Relaxed crystal structures

BaCu2In5 (Immm), relaxed in r2SCAN:
{"group": "Immm", "cell": {"a": 4.473, "b": 7.797, "c": 10.886}, "sites": [["Ba", "2a", 0, 0, 0], ["Cu", "4j", 0.5, 0, 0.2615], ["In", "2d", 0.5, 0, 0.5], ["In", "8l", 0, 0.1941, 0.3448]]}

YCuIn (P-62m), relaxed in r2SCAN:
{"group": "P-62m", "cell": {"a": 7.488, "c": 3.878}, "sites": [["Y", "3f", 0.4096, 0, 0], ["Cu", "1a", 0, 0, 0], ["Cu", "2d", "1/3", "2/3", 0.5], ["In", "3g", 0.7449, 0, 0.5]]}

CuCdIn4 (P4/mcc), relaxed in r2SCAN:
{"group": "P4/mcc", "cell": {"a": 6.89, "c": 5.61}, "sites": [["Cu", "2a", 0, 0, 0.25], ["Cd", "2c", 0.5, 0.5, 0.25], ["In", "8m", 0.1314, 0.3236, 0]]}

LiCuIn4 (I4/mcm), relaxed in r2SCAN:
{"group": "I4/mcm", "cell": {"a": 6.59, "c": 11.551}, "sites": [["Li", "4c", 0, 0, 0], ["Cu", "4a", 0, 0, 0.25], ["In", "16l", 0.1669, 0.6669, 0.1343]]}

LiCuIn4 (I422), relaxed in r2SCAN:
{"group": "I422", "cell": {"a": 6.63, "c": 5.577}, "sites": [["Li", "2a", 0, 0, 0], ["Cu", "2b", 0, 0, 0.5], ["In", "8j", 0.1671, 0.6671, 0.25]]}
